Relaxed structures from a DFT study of these cases:
- an O vacancy with added 2 H near the interface of amorphous Al2O3 on amorphous InGa3Zn2O8
- an O vacancy near the interface of amorphous Al2O3 on amorphous InGa3Zn2O8

They can include metastable forms and reference structures, such as a clean host or a free molecule. Learned potentials proposed many of the starting structures, and made any amorphous part.

A periodic cell (Al52Ga30H2In10O157Zn20, charge +1, net moment 1 μB), relaxed in r2SCAN:
271
Lattice="11 0 0 0 11 0 0 0 25.3497" pbc="T T T"
Ga 8.389 3.814 0.139
O 7.836 9.355 0.228
O 0.309 9.858 0.268
In 2.542 3.86 0.375
Zn 7.553 0.341 0.714
Zn 3.623 0.646 0.715
O 5.584 7.133 0.7
Ga 9.582 9.074 0.878
Ga 5.641 5.217 0.961
O 8.93 5.38 1.084
Ga 3.466 7.29 1.057
O 5.818 3.204 1.196
In 10.956 6.157 1.216
O 1.528 7.666 1.218
O 3.722 5.348 1.343
O 9.098 2.694 1.446
Zn 0.045 2.839 1.618
O 0.433 0.951 1.706
O 3.008 2.302 1.708
O 3.317 10.069 1.779
Zn 1.465 9.629 1.892
O 8.984 10.523 2.098
O 6.304 0.427 2.23
O 0.74 4.474 2.344
O 9.834 7.772 2.277
Zn 8.268 6.386 2.628
Ga 6.052 2.175 2.665
O 3.936 7.744 2.848
O 5.976 5.463 2.866
Ga 10.322 0.347 3.053
Zn 8.884 3.566 3.081
O 7.234 7.938 3.117
Zn 4.245 4.643 3.299
In 7.263 9.969 3.425
Ga 2.793 2.017 3.493
Ga 5.617 7.224 3.478
Ga 3.853 9.866 3.512
O 0.366 9.802 3.574
O 7.342 2.605 3.927
O 4.619 2.684 3.862
O 0.876 6.759 3.946
Ga 10.605 8.083 3.942
O 9.014 5.191 4.033
Ga 1.101 4.867 4.111
O 2.868 0.363 4.179
O 9.999 1.801 4.162
Zn 2.715 7.175 4.378
O 5.425 9.741 4.433
O 1.67 2.958 4.592
O 3.014 5.231 4.679
O 8.566 10.655 4.924
Ga 8.293 1.49 5.126
O 2.952 8.931 5.091
Zn 1.561 10.339 5.117
O 5.195 7.245 5.301
Ga 5.466 2.62 5.552
O 9.881 8.004 5.61
Zn 10.862 2.704 5.744
In 8.128 4.672 5.792
O 6.111 4.298 5.867
O 0.386 4.701 5.867
O 6.604 1.245 6.047
Ga 4.618 8.879 6.065
Zn 4.895 5.723 6.313
O 8.909 2.756 6.417
In 2.364 3.951 6.535
Zn 10.598 6.38 6.548
O 0.436 10.356 6.632
In 8.988 9.581 6.699
O 4.04 2.623 6.756
O 4.478 10.529 7.01
O 6.953 9.214 7.274
Ga 6.265 10.923 7.323
O 0.995 2.46 7.438
O 8.857 5.778 7.373
O 1.159 7.12 7.471
Zn 1.507 0.575 7.734
O 3.536 5.306 7.707
Ga 0.722 8.838 7.732
H 7.127 5.818 7.896
O 4.172 8.15 7.902
O 6.171 6.02 8.009
O 8.768 0.299 8.071
Ga 4.426 2 8.434
In 8.047 2.273 8.424
O 10.008 8.928 8.496
O 6.092 1.24 8.679
Zn 2.699 6.968 8.714
Ga 3.817 9.923 8.723
H 7.228 3.831 8.769
O 1.949 9.672 8.788
O 3.13 0.844 8.934
Ga 4.87 5.056 9.014
In 6.079 8.004 9.002
Zn 9.188 5.147 9.118
Ga 0.414 2.752 9.207
O 9.694 3.307 9.491
O 0.194 0.924 9.717
O 4.513 3.387 9.699
O 1.644 3.986 9.837
O 5.397 9.84 9.76
Ga 9.539 10.976 9.77
O 7.758 7.358 10.005
Ga 9.467 7.991 9.989
O 4.677 6.501 10.099
O 10.119 6.311 10.325
Zn 1.833 0.095 10.369
O 8.201 1.117 10.54
Zn 6.298 0.379 10.571
O 1.974 7.043 10.611
Ga 3.055 3.346 10.899
O 9.771 9.551 11.025
In 0.761 5.438 11.235
O 2.945 9.838 11.255
O 2.427 1.748 11.531
In 9.179 2.623 11.705
Zn 7.827 6.333 11.746
Ga 4.407 6.422 11.914
Ga 2.147 8.357 11.917
O 5.287 1.108 12.063
O 10.987 3.601 12.069
O 8.17 4.478 12.107
O 3.51 4.708 12.079
O 6.079 6.942 12.447
Zn 3.683 0.158 12.486
O 10.287 1.071 12.829
Ga 1.07 1.509 12.828
Ga 9.846 9.162 12.883
O 3.442 7.55 13.025
O 8.507 7.872 12.963
O 0.61 8.377 13.029
O 0.688 5.688 13.33
Ga 6.182 1.895 13.426
O 1.987 0.026 13.495
O 8.03 2.138 13.621
Ga 6.761 8.281 13.573
O 5.988 3.712 13.671
Zn 4.104 4.126 13.798
Al 7.829 4.124 13.82
O 6.572 10.078 13.784
Al 0.17 4.095 13.861
O 1.381 2.799 14.034
Al 0.724 7.112 14.312
O 9.716 10.056 14.479
Ga 9.442 0.967 14.602
O 9.538 4.048 14.581
O 7.51 5.638 14.786
Al 3.754 7.55 14.875
O 4.211 5.74 15.002
O 5.525 1.392 15.132
O 5.785 7.646 15.108
O 3.424 9.348 15.122
Al 2.048 10.491 15.151
O 2.107 6.861 15.319
Al 6.488 10.874 15.329
O 10.353 7.311 15.36
O 3.317 3.458 15.527
Al 5.89 5.817 15.62
Al 8.791 6.521 15.733
Al 1.512 2.533 15.818
O 8.078 0.407 15.923
O 10.571 1.933 15.878
O 0.849 4.322 15.85
Al 2.548 5.168 15.858
O 2.337 0.976 16.044
Al 9.983 9.024 15.987
O 0.726 9.673 16.044
O 8.291 8.245 16.087
Al 4.823 2.726 16.183
Al 9.854 3.592 16.375
O 5.854 4.156 16.479
O 5.787 9.832 16.54
Al 6.633 8.239 16.75
Al 4.123 9.395 16.768
O 9.05 5.208 16.929
O 8.158 2.899 16.954
O 4.107 7.673 17.015
O 6.746 6.395 17.179
Al 7.377 4.45 17.36
Al 8.048 1.242 17.489
O 2.661 5.322 17.604
O 4.391 1.97 17.673
O 2.966 10.228 17.673
O 1.635 2.596 17.766
Al 1.217 9.649 17.776
Al 2.767 1.055 17.921
Al 2.941 6.995 18.15
O 10.268 9.145 18.093
O 10.415 3.496 18.188
O 1.486 7.985 18.245
O 6.625 0.64 18.339
Al 1.293 4.358 18.348
O 9.452 0.846 18.492
Al 0.015 1.831 18.539
O 6.947 8.56 18.474
O 0.987 0.24 18.582
O 0.224 5.752 18.594
Al 9.564 5.077 18.946
Al 7.347 6.857 18.937
Al 10.847 7.457 18.962
O 7.607 4.798 19.083
O 9.093 6.885 19.088
Al 5.224 1.575 19.215
Al 9.551 10.273 19.347
Al 6.477 10.085 19.388
O 3.483 0.963 19.682
O 4.825 9.365 19.654
O 3.557 6.818 19.775
O 6.061 2.922 20.125
O 2.006 4.252 20.056
O 6.058 6.455 20.092
O 8.06 10.098 20.236
O 0.574 1.915 20.255
Al 1.092 0.166 20.479
Al 6.246 4.71 20.508
O 5.802 0.471 20.626
Al 5.006 7.845 20.643
O 2.208 9.754 20.593
O 9.892 4.697 20.666
O 0.281 7.507 20.685
Al 3.885 10.491 20.676
Al 3.048 5.508 20.815
O 10.546 10.331 20.771
Al 1.437 3.038 21.233
O 4.472 4.607 21.378
Al 6.662 1.823 21.47
Al 0.15 5.825 21.534
Al 1.835 8.153 21.526
O 6.351 8.583 21.629
O 8.346 2.32 21.944
O 1.907 6.259 21.922
O 3.69 8.198 21.896
Al 7.714 9.565 21.896
O 7.29 4.869 22.012
Al 8.966 4.183 22.11
O 1.114 0.404 22.286
O 2.797 2.442 22.26
O 0.56 4.007 22.373
O 4.027 10.925 22.487
Al 4.234 3.399 22.648
Al 10.738 10.16 22.586
O 9.207 9.041 22.717
O 5.716 2.454 22.839
O 9.883 6.01 22.774
O 7.207 0.079 22.868
Al 2.596 0.812 23.048
O 0.937 8.82 23.044
Al 8.547 1.342 23.442
Al 6.669 5.756 23.42
O 5.091 6.367 23.423
Al 9.332 7.452 23.536
Al 4.288 7.88 23.493
Al 5.475 10.786 23.538
O 10.047 0.457 23.879
O 9.371 3.7 23.88
Al 0.127 3.958 24.036
O 7.661 7.099 24.043
O 5.436 9.126 24.167
O 4.133 3.511 24.416
O 2.209 0.515 24.708
O 2.975 7.93 24.674
O 7.584 1.92 24.833
Al 5.774 2.594 24.75
O 6.719 4.553 24.787
Al 1.153 8.346 24.78
O 5.19 0.86 24.918
O 0.648 2.577 25.024
O 0.997 5.147 25
O 10.354 7.673 24.978
Al 6.638 8.173 25.058
Al 0.487 0.714 25.195

A periodic cell (Al52Ga30H2In10O157Zn20, charge +2), relaxed in r2SCAN:
271
Lattice="11 0 0 0 11 0 0 0 25.3497" pbc="T T T"
Ga 8.378 3.827 0.202
O 7.846 9.352 0.254
O 0.314 9.875 0.308
In 2.513 3.836 0.353
Zn 7.503 0.299 0.703
Zn 3.624 0.636 0.696
O 5.583 7.167 0.718
Ga 5.649 5.253 0.922
Ga 9.588 9.081 0.916
Ga 3.492 7.303 1.036
O 5.803 3.181 1.201
O 8.948 5.394 1.152
In 10.974 6.165 1.244
O 3.725 5.348 1.279
O 1.552 7.675 1.254
O 8.998 2.745 1.592
O 3.008 2.299 1.703
Zn 10.944 2.856 1.669
O 0.395 0.976 1.765
O 3.32 10.076 1.788
Zn 1.464 9.654 1.92
O 6.269 0.338 2.235
O 8.982 10.52 2.154
O 9.847 7.777 2.313
O 0.752 4.453 2.357
Ga 6.044 2.098 2.625
Zn 8.3 6.367 2.718
O 5.969 5.442 2.834
O 3.978 7.752 2.838
Ga 10.302 0.361 3.129
Zn 4.252 4.503 3.105
Zn 8.715 3.628 3.223
O 7.252 7.917 3.166
Ga 2.793 1.949 3.475
Ga 5.639 7.185 3.492
Ga 3.897 9.837 3.505
In 7.285 9.945 3.47
O 0.377 9.807 3.616
O 4.609 2.612 3.817
O 7.248 2.491 3.974
O 0.823 6.687 3.969
Ga 10.615 8.084 3.97
Ga 1.186 4.779 4.113
O 2.9 0.31 4.196
O 8.813 5.196 4.244
Zn 2.641 7.188 4.196
O 9.976 1.81 4.278
O 3.083 5.242 4.495
O 5.44 9.663 4.469
O 1.737 2.916 4.601
O 8.599 10.635 4.969
O 2.963 8.854 5.08
Zn 1.604 10.298 5.149
Ga 8.267 1.472 5.192
O 5.281 7.144 5.356
Ga 5.483 2.506 5.489
O 9.964 7.995 5.656
Zn 10.69 2.823 5.847
O 5.98 4.213 5.882
O 0.523 4.646 5.879
Zn 4.511 5.484 5.878
O 6.591 1.141 6.081
In 7.924 4.88 6.1
Ga 4.589 8.781 6.074
O 8.748 2.811 6.492
Zn 10.768 6.349 6.532
In 2.342 3.713 6.613
O 4.014 2.408 6.682
In 9.093 9.572 6.744
O 0.527 10.28 6.692
H 6.075 6.62 6.841
O 4.505 10.414 7.052
O 7.081 9.16 7.339
Ga 6.286 10.806 7.346
O 9.236 5.636 7.427
O 0.866 2.4 7.484
O 1.335 7.069 7.456
O 3.643 5.119 7.597
O 6.436 6.147 7.625
Zn 1.462 0.54 7.814
Ga 0.822 8.748 7.792
O 4.245 8.056 7.912
O 8.862 0.295 8.094
Ga 4.434 1.877 8.387
In 8.003 2.234 8.453
O 10.099 8.866 8.509
H 6.753 3.871 8.646
Zn 2.892 6.761 8.63
O 6.122 1.163 8.686
Ga 5.255 4.846 8.682
Ga 3.849 9.79 8.774
O 3.129 0.743 8.907
O 1.983 9.56 8.919
In 6.216 7.858 9.001
Ga 0.29 2.781 9.256
Zn 9.199 5.342 9.27
O 9.54 3.36 9.498
O 4.469 3.3 9.561
O 0.191 0.944 9.773
O 1.618 3.958 9.763
O 5.485 9.716 9.75
Ga 9.543 10.998 9.819
O 4.991 6.208 9.9
O 7.96 7.105 9.93
Ga 9.588 7.974 10.029
O 10.457 6.402 10.311
Zn 1.876 0.09 10.39
O 8.174 1.132 10.534
Zn 6.281 0.299 10.6
O 2.435 6.939 10.677
Ga 3.089 3.301 10.778
O 9.726 9.559 11.031
In 0.979 5.411 11.263
O 3.025 9.848 11.282
O 2.423 1.748 11.498
Ga 4.274 6.439 11.643
In 9.157 2.648 11.722
Zn 7.701 6.327 11.782
O 5.271 1.125 12.03
O 0.004 3.595 12.022
O 3.441 4.678 11.983
Ga 2.223 8.382 11.954
O 8.158 4.501 12.09
O 5.955 7.089 12.238
Zn 3.68 0.196 12.536
O 10.262 1.089 12.809
Ga 1.05 1.535 12.788
O 8.424 7.893 12.917
O 0.604 8.343 12.948
Ga 9.81 9.131 12.89
O 3.45 7.502 13.031
O 0.738 5.668 13.319
Ga 6.152 1.928 13.397
O 1.953 0.035 13.47
Ga 6.651 8.319 13.482
O 8.001 2.163 13.597
O 5.958 3.745 13.622
Zn 4.078 4.197 13.735
O 6.527 10.117 13.732
Al 0.164 4.093 13.842
Al 7.811 4.133 13.805
O 1.369 2.798 14.014
Al 0.734 7.109 14.28
O 9.528 4.052 14.545
O 9.719 10.057 14.459
Ga 9.437 0.975 14.591
O 7.492 5.659 14.738
Al 3.747 7.543 14.854
O 4.197 5.74 15.004
O 5.502 1.413 15.097
O 5.772 7.652 15.053
O 3.405 9.354 15.089
Al 2.031 10.502 15.134
O 2.093 6.871 15.319
O 10.333 7.324 15.284
Al 6.468 10.896 15.291
O 3.298 3.471 15.495
Al 5.88 5.823 15.598
Al 8.775 6.535 15.698
Al 1.51 2.54 15.8
O 0.826 4.323 15.829
O 8.062 0.421 15.888
O 10.562 1.938 15.855
Al 2.533 5.172 15.85
O 2.333 0.983 16.026
Al 9.981 9.025 15.973
O 0.718 9.676 16.031
O 8.294 8.255 16.078
Al 4.803 2.745 16.157
Al 9.86 3.607 16.357
O 5.861 4.16 16.445
O 5.777 9.841 16.495
Al 6.628 8.253 16.717
Al 4.112 9.405 16.734
O 8.162 2.905 16.935
O 9.042 5.22 16.891
O 4.105 7.683 16.992
O 6.738 6.41 17.145
Al 7.378 4.453 17.339
Al 8.045 1.246 17.466
O 2.648 5.326 17.596
O 4.39 1.989 17.656
O 2.966 10.236 17.656
O 1.627 2.602 17.753
Al 1.215 9.655 17.766
Al 2.768 1.064 17.909
Al 2.943 7.002 18.138
O 10.268 9.149 18.085
O 10.406 3.505 18.18
O 1.486 7.991 18.24
O 6.62 0.647 18.322
Al 1.288 4.362 18.354
O 6.931 8.575 18.446
O 9.445 0.844 18.475
Al 0.008 1.836 18.531
O 0.986 0.244 18.577
O 0.218 5.758 18.596
Al 9.556 5.086 18.946
Al 7.341 6.872 18.91
Al 10.845 7.465 18.957
O 7.604 4.81 19.06
O 9.087 6.896 19.072
Al 5.227 1.592 19.203
Al 9.544 10.273 19.34
Al 6.474 10.098 19.369
O 3.493 0.974 19.667
O 4.831 9.376 19.668
O 3.556 6.819 19.766
O 6.065 2.939 20.123
O 1.993 4.255 20.065
O 6.064 6.47 20.082
O 0.566 1.92 20.247
O 8.05 10.083 20.23
Al 1.08 0.171 20.475
Al 6.253 4.728 20.503
O 5.812 0.491 20.623
Al 5.005 7.85 20.642
O 2.208 9.767 20.602
O 9.878 4.718 20.671
O 0.275 7.524 20.684
Al 3.883 10.51 20.669
Al 3.042 5.513 20.812
O 10.535 10.338 20.771
Al 1.414 3.042 21.242
O 4.473 4.624 21.387
Al 6.667 1.843 21.466
Al 0.136 5.845 21.528
Al 1.83 8.16 21.53
O 6.34 8.572 21.662
O 1.892 6.255 21.92
O 3.684 8.182 21.899
Al 7.71 9.557 21.893
O 8.351 2.329 21.973
O 7.293 4.878 22.017
Al 8.974 4.19 22.13
O 1.099 0.414 22.285
O 2.786 2.454 22.261
O 0.512 3.982 22.391
O 4.017 10.935 22.488
Al 4.233 3.402 22.645
Al 10.732 10.169 22.589
O 9.204 9.048 22.728
O 5.72 2.458 22.846
O 9.894 6.023 22.793
O 7.21 0.074 22.878
Al 2.581 0.823 23.046
O 0.931 8.83 23.058
Al 6.68 5.765 23.424
Al 8.537 1.332 23.46
O 5.098 6.369 23.477
Al 4.293 7.885 23.492
Al 5.475 10.786 23.524
Al 9.343 7.465 23.556
O 10.044 0.461 23.906
O 9.34 3.741 23.933
Al 0.096 3.981 24.058
O 7.672 7.102 24.063
O 5.435 9.135 24.176
O 4.126 3.492 24.417
O 2.187 0.556 24.716
O 2.973 7.95 24.676
Al 5.771 2.585 24.754
O 6.725 4.567 24.812
Al 1.154 8.363 24.796
O 5.203 0.847 24.923
O 7.593 1.913 24.868
O 0.992 5.161 25.012
O 10.361 7.689 25.008
O 0.592 2.601 25.08
Al 6.643 8.184 25.059
Al 0.466 0.735 25.228

A periodic cell (Al52Ga30H2In10O157Zn20, charge +2), relaxed in r2SCAN:
271
Lattice="11 0 0 0 11 0 0 0 25.3497" pbc="T T T"
Ga 8.345 3.83 0.221
O 7.831 9.353 0.239
O 0.273 9.887 0.294
In 2.519 3.876 0.4
Zn 7.414 0.272 0.645
Zn 3.608 0.661 0.667
O 5.659 7.177 0.858
Ga 9.561 9.084 0.917
Ga 5.543 5.204 0.955
Ga 3.362 7.294 1.032
O 5.784 3.156 1.212
O 3.68 5.438 1.17
O 8.899 5.402 1.182
In 10.912 6.157 1.186
O 1.465 7.689 1.237
O 8.99 2.774 1.623
O 2.971 2.28 1.675
Zn 10.938 2.868 1.671
O 0.376 0.981 1.752
O 3.292 10.114 1.762
Zn 1.448 9.693 1.891
O 6.26 0.323 2.212
O 8.974 10.5 2.164
O 9.844 7.758 2.312
O 0.716 4.493 2.362
Ga 6.029 2.071 2.627
O 5.995 5.439 2.815
Zn 8.277 6.385 2.757
O 3.878 7.793 2.799
Ga 10.289 0.363 3.107
Zn 8.671 3.665 3.242
Ga 5.6 7.242 3.226
O 7.254 7.954 3.188
Ga 2.79 1.969 3.443
Ga 3.852 9.861 3.478
In 7.287 9.976 3.477
O 0.375 9.822 3.605
O 4.617 2.498 3.868
Zn 4.719 4.535 3.881
Ga 10.668 8.093 3.92
O 7.25 2.446 3.982
Ga 1.24 4.794 4.089
O 0.899 6.724 4.117
O 2.853 0.33 4.175
O 9.991 1.79 4.278
O 8.739 5.212 4.315
Zn 2.802 7.119 4.373
O 5.416 9.792 4.437
O 1.715 2.905 4.584
O 3.071 5.167 4.702
O 8.593 10.659 4.995
O 5.15 7.201 5.125
O 2.96 8.9 5.084
Zn 1.589 10.304 5.137
Ga 8.301 1.502 5.222
Ga 5.464 2.398 5.553
O 5.842 4.222 5.616
O 9.95 8.006 5.602
Zn 10.835 2.755 5.753
O 0.507 4.641 5.864
Ga 4.644 8.826 5.973
In 7.784 4.873 6.123
O 6.667 1.171 6.216
Zn 10.922 6.449 6.292
Zn 4.88 5.868 6.395
O 8.787 2.873 6.495
In 2.459 3.846 6.53
In 9.155 9.587 6.727
O 0.584 10.293 6.737
O 4.035 2.401 6.757
O 4.58 10.375 7.066
H 9.929 4.653 7.305
O 7.155 9.097 7.308
O 1.379 7.068 7.422
Ga 6.36 10.746 7.418
O 0.955 2.46 7.456
O 9.405 5.457 7.454
Zn 1.548 0.614 7.741
O 3.681 5.106 7.739
O 6.467 5.817 7.678
O 4.33 7.95 7.809
Ga 0.889 8.749 7.811
O 8.872 0.27 8.101
Ga 4.461 1.815 8.44
In 8.011 2.199 8.463
O 10.148 8.828 8.482
H 6.87 3.666 8.728
Zn 2.889 6.76 8.665
Ga 3.929 9.682 8.747
O 6.122 1.06 8.765
Ga 5.289 4.772 8.841
In 6.289 7.712 8.838
O 3.142 0.668 8.885
O 2.098 9.397 8.982
Ga 0.364 2.764 9.239
O 9.613 3.349 9.48
Zn 9.157 5.297 9.45
O 4.546 3.221 9.646
O 0.249 0.915 9.733
O 5.559 9.577 9.711
O 1.674 3.933 9.8
Ga 9.588 10.995 9.823
O 8.039 7.02 9.876
O 5.083 6.193 9.972
Ga 9.653 7.952 10.015
O 10.531 6.39 10.304
Zn 1.925 0.028 10.36
O 8.22 1.103 10.543
Zn 6.29 0.193 10.621
O 2.487 6.92 10.694
Ga 3.122 3.27 10.825
O 9.772 9.536 11.013
In 1.031 5.387 11.282
O 3.072 9.837 11.317
O 2.45 1.706 11.501
In 9.192 2.623 11.718
Ga 4.31 6.443 11.677
Zn 7.705 6.342 11.793
O 5.307 1.075 12.035
O 0.022 3.585 12.035
O 3.466 4.669 12.002
Ga 2.254 8.373 11.964
O 8.193 4.505 12.055
O 5.983 7.07 12.3
Zn 3.7 0.184 12.568
O 10.287 1.058 12.801
Ga 1.073 1.508 12.791
O 8.448 7.902 12.899
O 0.627 8.332 12.948
Ga 9.843 9.129 12.884
O 3.469 7.493 13.053
O 0.764 5.657 13.329
Ga 6.181 1.914 13.386
O 1.967 0.015 13.486
Ga 6.681 8.318 13.51
O 8.029 2.158 13.585
O 5.988 3.734 13.589
Zn 4.111 4.191 13.749
O 6.55 10.114 13.743
Al 7.834 4.136 13.781
Al 0.185 4.082 13.854
O 1.386 2.778 14.012
Al 0.751 7.1 14.285
O 9.539 4.052 14.54
O 9.73 10.047 14.458
Ga 9.451 0.962 14.588
O 7.506 5.66 14.723
Al 3.762 7.54 14.875
O 4.213 5.736 15.012
O 5.518 1.413 15.09
O 5.787 7.652 15.071
O 3.424 9.351 15.102
Al 2.047 10.492 15.149
O 2.106 6.866 15.33
O 10.344 7.317 15.281
Al 6.477 10.894 15.3
O 3.312 3.466 15.493
Al 5.898 5.821 15.598
Al 8.787 6.526 15.696
O 10.568 1.935 15.849
Al 1.52 2.533 15.8
O 0.837 4.316 15.813
O 8.073 0.418 15.888
Al 2.544 5.165 15.852
O 2.344 0.979 16.031
Al 9.991 9.017 15.977
O 0.728 9.668 16.033
O 8.303 8.247 16.073
Al 4.815 2.738 16.158
Al 9.859 3.599 16.354
O 5.874 4.152 16.432
O 5.787 9.839 16.505
Al 6.64 8.248 16.722
Al 4.124 9.399 16.751
O 8.165 2.9 16.937
O 9.044 5.212 16.888
O 4.108 7.676 17
O 6.746 6.401 17.146
Al 7.381 4.448 17.343
Al 8.047 1.242 17.466
O 2.65 5.317 17.599
O 4.395 1.986 17.655
O 1.63 2.601 17.75
O 2.969 10.232 17.659
Al 1.22 9.65 17.769
Al 2.769 1.062 17.91
Al 2.941 6.993 18.142
O 10.266 9.144 18.076
O 10.409 3.5 18.175
O 1.486 7.985 18.237
O 6.621 0.65 18.322
Al 1.291 4.356 18.363
O 6.932 8.568 18.45
O 9.448 0.838 18.47
Al 0.008 1.832 18.526
O 0.989 0.242 18.571
O 0.218 5.751 18.594
Al 9.555 5.081 18.946
Al 7.339 6.863 18.915
Al 10.843 7.46 18.951
O 7.6 4.81 19.064
O 9.087 6.892 19.064
Al 5.225 1.596 19.206
Al 9.537 10.266 19.334
Al 6.469 10.097 19.367
O 3.49 0.976 19.664
O 4.825 9.375 19.664
O 3.548 6.814 19.771
O 6.048 2.948 20.131
O 1.989 4.253 20.073
O 6.057 6.472 20.088
O 0.562 1.919 20.239
O 8.044 10.084 20.226
Al 1.077 0.168 20.468
Al 6.24 4.732 20.521
O 5.806 0.493 20.62
Al 4.994 7.852 20.647
O 2.208 9.764 20.599
O 9.866 4.719 20.669
O 0.268 7.523 20.676
Al 3.881 10.514 20.667
Al 3.03 5.516 20.827
O 10.532 10.333 20.758
Al 1.397 3.04 21.246
O 4.464 4.642 21.421
Al 6.655 1.849 21.475
Al 0.12 5.848 21.526
Al 1.817 8.162 21.532
O 6.32 8.586 21.665
O 1.872 6.255 21.927
O 3.674 8.165 21.908
Al 7.694 9.568 21.891
O 8.336 2.345 21.978
O 7.27 4.889 22.037
Al 8.962 4.22 22.146
O 1.089 0.417 22.271
O 2.774 2.451 22.256
O 0.485 3.975 22.391
O 4.009 10.93 22.488
Al 10.714 10.177 22.578
Al 4.215 3.398 22.661
O 9.186 9.053 22.714
O 5.706 2.462 22.849
O 9.861 6.032 22.771
O 7.196 0.08 22.875
Al 2.568 0.82 23.039
O 0.906 8.837 23.045
Al 8.525 1.343 23.458
Al 6.648 5.753 23.462
Al 9.306 7.471 23.539
Al 4.263 7.898 23.516
Al 5.466 10.769 23.524
O 5.078 6.389 23.573
O 10.032 0.469 23.882
O 9.32 3.769 23.951
Al 0.084 3.959 24.063
O 7.651 7.094 24.068
O 5.423 9.125 24.198
O 4.103 3.466 24.429
O 2.162 0.543 24.7
O 2.93 7.998 24.679
Al 5.763 2.591 24.76
O 6.683 4.547 24.833
Al 1.108 8.385 24.785
O 5.217 0.835 24.923
O 7.591 1.92 24.871
O 0.968 5.153 25.002
O 10.32 7.698 24.989
O 0.567 2.593 25.085
Al 6.625 8.159 25.088
Al 0.446 0.743 25.217
